Relaxed structures from a DFT study of Al(N(CH3)2)Cp adsorbed on Al-terminated Al3Ti(110)

They can include metastable forms and reference structures, such as a clean host or a free molecule. Learned potentials proposed many of the starting structures, and made any amorphous part.

A slab (Al67C7H11NTi18), relaxed in rev-vdW-DF2 with the first 48 atoms held:
104
Lattice="10.842 0 0 -2.7105 12.9145 0 0 0 27.5" pbc="T T F"
Al 1.355 2.152 6
Al 4.066 2.152 6
Al 6.776 2.152 6
Al 9.487 2.152 6
Al -1.355 6.457 6
Al 1.355 6.457 6
Al 4.066 6.457 6
Al 6.776 6.457 6
Al -1.355 10.762 6
Al 1.355 10.762 6
Al 4.066 10.762 6
Al 6.776 10.762 6
Al 0 0 7.355
Ti 2.711 0 7.355
Al 5.421 0 7.355
Ti 8.132 0 7.355
Ti 0 4.305 7.355
Al 2.71 4.305 7.355
Ti 5.421 4.305 7.355
Al 8.132 4.305 7.355
Al 0 8.61 7.355
Ti 2.711 8.61 7.355
Al 5.421 8.61 7.355
Ti 8.131 8.61 7.355
Al 1.355 2.152 8.71
Al 4.066 2.152 8.71
Al 6.776 2.152 8.71
Al 9.487 2.152 8.71
Al -1.355 6.457 8.71
Al 1.355 6.457 8.71
Al 4.066 6.457 8.71
Al 6.776 6.457 8.71
Al -1.355 10.762 8.71
Al 1.355 10.762 8.71
Al 4.066 10.762 8.71
Al 6.776 10.762 8.71
Ti 0 0 10.066
Al 2.711 0 10.066
Ti 5.421 0 10.066
Al 8.132 0 10.066
Al 0 4.305 10.066
Ti 2.71 4.305 10.066
Al 5.421 4.305 10.066
Ti 8.132 4.305 10.066
Ti 0 8.61 10.066
Al 2.711 8.61 10.066
Ti 5.421 8.61 10.066
Al 8.131 8.61 10.066
Al 6.779 2.146 11.409
Al 9.489 2.15 11.408
Al 1.357 2.155 11.409
Al 4.065 2.152 11.412
Al -1.352 6.457 11.408
Al 1.355 6.466 11.392
Al 4.061 6.456 11.432
Al 6.777 6.454 11.37
Al -1.363 10.764 11.386
Al 1.354 10.77 11.4
Al 4.062 10.758 11.407
Al 6.766 10.763 11.411
Ti 0.011 4.309 12.784
Ti 5.442 4.298 12.779
Ti 2.694 8.63 12.817
Ti 8.123 8.606 12.775
Ti -0.016 12.913 12.769
Ti 5.416 12.905 12.784
Al 8.155 4.272 12.947
Al -0.03 8.64 12.916
Al 5.425 8.55 12.94
Al 10.829 0.01 12.952
Al 2.727 4.332 12.991
Al 2.695 12.89 12.959
Al 6.846 6.414 13.985
Al 1.324 6.47 14.004
Al -1.397 10.773 14.017
Al 1.366 2.147 14.058
Al 6.774 2.145 14.061
Al 9.489 2.143 14.067
Al 4.069 2.154 14.063
Al -1.342 6.458 14.06
Al 1.3 10.781 14.103
Al 4.082 10.756 14.065
Al 6.766 10.754 14.057
Al 4.171 6.368 14.189
Al 2.879 8.448 15.415
N 3.991 6.971 16.13
H 5.753 8.161 16.22
H 0.878 12.234 16.288
H 2.352 5.662 16.511
C 1.517 11.388 16.543
H 3.544 12.343 16.663
C 5.249 7.365 16.791
H 0.051 9.723 16.808
C 2.922 11.458 16.793
H 5.941 6.506 16.869
C 1.077 10.089 16.855
H 3.94 5.041 17.035
C 3.318 5.95 16.958
C 2.212 9.316 17.267
C 3.352 10.212 17.253
H 4.362 9.968 17.574
H 5.051 7.73 17.816
H 2.139 8.408 17.87
H 3.132 6.327 17.981

A slab (Al67C7H11NTi18), relaxed in rev-vdW-DF2 with the first 48 atoms held:
104
Lattice="10.842 0 0 -2.7105 12.9145 0 0 0 27.5" pbc="T T F"
Al 1.355 2.152 6
Al 4.066 2.152 6
Al 6.776 2.152 6
Al 9.487 2.152 6
Al -1.355 6.457 6
Al 1.355 6.457 6
Al 4.066 6.457 6
Al 6.776 6.457 6
Al -1.355 10.762 6
Al 1.355 10.762 6
Al 4.066 10.762 6
Al 6.776 10.762 6
Al 0 0 7.355
Ti 2.711 0 7.355
Al 5.421 0 7.355
Ti 8.132 0 7.355
Ti 0 4.305 7.355
Al 2.71 4.305 7.355
Ti 5.421 4.305 7.355
Al 8.132 4.305 7.355
Al 0 8.61 7.355
Ti 2.711 8.61 7.355
Al 5.421 8.61 7.355
Ti 8.131 8.61 7.355
Al 1.355 2.152 8.71
Al 4.066 2.152 8.71
Al 6.776 2.152 8.71
Al 9.487 2.152 8.71
Al -1.355 6.457 8.71
Al 1.355 6.457 8.71
Al 4.066 6.457 8.71
Al 6.776 6.457 8.71
Al -1.355 10.762 8.71
Al 1.355 10.762 8.71
Al 4.066 10.762 8.71
Al 6.776 10.762 8.71
Ti 0 0 10.066
Al 2.711 0 10.066
Ti 5.421 0 10.066
Al 8.132 0 10.066
Al 0 4.305 10.066
Ti 2.71 4.305 10.066
Al 5.421 4.305 10.066
Ti 8.132 4.305 10.066
Ti 0 8.61 10.066
Al 2.711 8.61 10.066
Ti 5.421 8.61 10.066
Al 8.131 8.61 10.066
Al 9.488 2.149 11.37
Al 1.359 2.152 11.408
Al 4.066 2.161 11.391
Al 6.772 2.151 11.433
Al 1.348 6.46 11.389
Al 4.065 6.466 11.399
Al 6.773 6.454 11.406
Al 9.478 6.458 11.41
Al -1.353 10.759 11.408
Al 1.357 10.764 11.408
Al 4.066 10.762 11.411
Al 6.78 10.756 11.409
Ti 2.723 0.004 12.784
Ti -0.007 4.301 12.776
Ti 5.407 4.326 12.818
Ti 2.696 8.609 12.769
Ti 8.13 8.6 12.783
Ti 5.443 12.907 12.779
Al 8.137 4.245 12.944
Al 2.681 4.335 12.916
Al -2.686 12.881 12.947
Al 5.438 0.027 12.989
Al -0.01 8.619 12.952
Al 5.408 8.587 12.954
Al 9.558 2.108 13.985
Al 4.037 2.168 14.002
Al 1.32 6.469 14.024
Al 1.37 2.153 14.06
Al 9.481 6.45 14.056
Al 4.015 6.477 14.099
Al 6.797 6.456 14.067
Al -1.351 10.752 14.066
Al 1.368 10.757 14.058
Al 4.071 10.765 14.062
Al 6.776 10.754 14.061
Al 6.882 2.058 14.19
Al 5.606 4.147 15.413
N 6.695 2.656 16.132
H 8.48 3.81 16.233
H 3.71 7.998 16.277
H 5.031 1.376 16.503
C 4.332 7.141 16.536
H 6.383 8.049 16.609
C 7.956 3.026 16.802
H 2.833 5.517 16.849
C 5.745 7.179 16.753
H 8.63 2.153 16.886
C 3.868 5.857 16.869
H 6.604 0.727 17.037
C 5.999 1.648 16.956
C 6.153 5.927 17.218
C 4.993 5.059 17.264
H 7.164 5.661 17.521
H 7.759 3.397 17.824
H 4.911 4.161 17.881
H 5.813 2.028 17.977

A slab (Al67C7H11NTi18), relaxed in rev-vdW-DF2 with the first 48 atoms held:
104
Lattice="10.842 0 0 -2.7105 12.9145 0 0 0 27.5" pbc="T T F"
Al 1.355 2.152 6
Al 4.066 2.152 6
Al 6.776 2.152 6
Al 9.487 2.152 6
Al -1.355 6.457 6
Al 1.355 6.457 6
Al 4.066 6.457 6
Al 6.776 6.457 6
Al -1.355 10.762 6
Al 1.355 10.762 6
Al 4.066 10.762 6
Al 6.776 10.762 6
Al 0 0 7.355
Ti 2.711 0 7.355
Al 5.421 0 7.355
Ti 8.132 0 7.355
Ti 0 4.305 7.355
Al 2.71 4.305 7.355
Ti 5.421 4.305 7.355
Al 8.132 4.305 7.355
Al 0 8.61 7.355
Ti 2.711 8.61 7.355
Al 5.421 8.61 7.355
Ti 8.131 8.61 7.355
Al 1.355 2.152 8.71
Al 4.066 2.152 8.71
Al 6.776 2.152 8.71
Al 9.487 2.152 8.71
Al -1.355 6.457 8.71
Al 1.355 6.457 8.71
Al 4.066 6.457 8.71
Al 6.776 6.457 8.71
Al -1.355 10.762 8.71
Al 1.355 10.762 8.71
Al 4.066 10.762 8.71
Al 6.776 10.762 8.71
Ti 0 0 10.066
Al 2.711 0 10.066
Ti 5.421 0 10.066
Al 8.132 0 10.066
Al 0 4.305 10.066
Ti 2.71 4.305 10.066
Al 5.421 4.305 10.066
Ti 8.132 4.305 10.066
Ti 0 8.61 10.066
Al 2.711 8.61 10.066
Ti 5.421 8.61 10.066
Al 8.131 8.61 10.066
Al 6.774 2.15 11.408
Al 1.354 2.153 11.41
Al 4.063 2.15 11.412
Al 9.484 2.157 11.408
Al -1.348 6.457 11.409
Al 1.358 6.461 11.417
Al 4.067 6.452 11.373
Al 6.78 6.455 11.408
Al -1.353 10.765 11.375
Al 1.363 10.76 11.435
Al 4.071 10.757 11.382
Al 6.778 10.765 11.405
Ti 8.129 0.002 12.775
Ti 0.005 4.313 12.795
Ti 5.427 4.296 12.783
Ti 2.736 8.614 12.824
Ti 8.139 8.611 12.778
Ti -0.012 12.907 12.784
Al 10.83 0.024 12.949
Al -0.001 8.648 12.923
Al 5.455 8.601 12.909
Al 2.715 4.309 12.984
Al 8.139 4.302 12.968
Al 2.695 12.876 12.989
Al 4.115 6.44 13.982
Al -1.402 10.79 13.998
Al 4.128 10.775 13.989
Al 1.362 2.148 14.065
Al 4.063 2.137 14.063
Al 6.773 2.146 14.057
Al 9.487 2.154 14.066
Al -1.345 6.467 14.06
Al 1.357 6.494 14.063
Al 6.798 6.456 14.061
Al 6.784 10.763 14.056
Al 1.285 10.759 14.192
Al 2.786 8.848 15.573
N 1.492 10.233 16.146
H -0.088 8.807 16.242
H 5.309 8.367 16.306
H 2.872 11.827 16.485
H -0.556 10.469 16.709
H 1.153 12.255 16.723
H 3.385 6.513 16.832
C 0.253 9.715 16.765
C 1.908 11.46 16.871
C 4.454 8.512 16.971
C 3.41 7.527 17.232
H 0.425 9.47 17.825
H 2.016 11.264 17.947
C 4.335 9.513 17.966
H 4.952 10.408 18.026
C 2.706 7.967 18.384
H 1.858 7.452 18.832
C 3.276 9.17 18.826
H 2.927 9.764 19.669
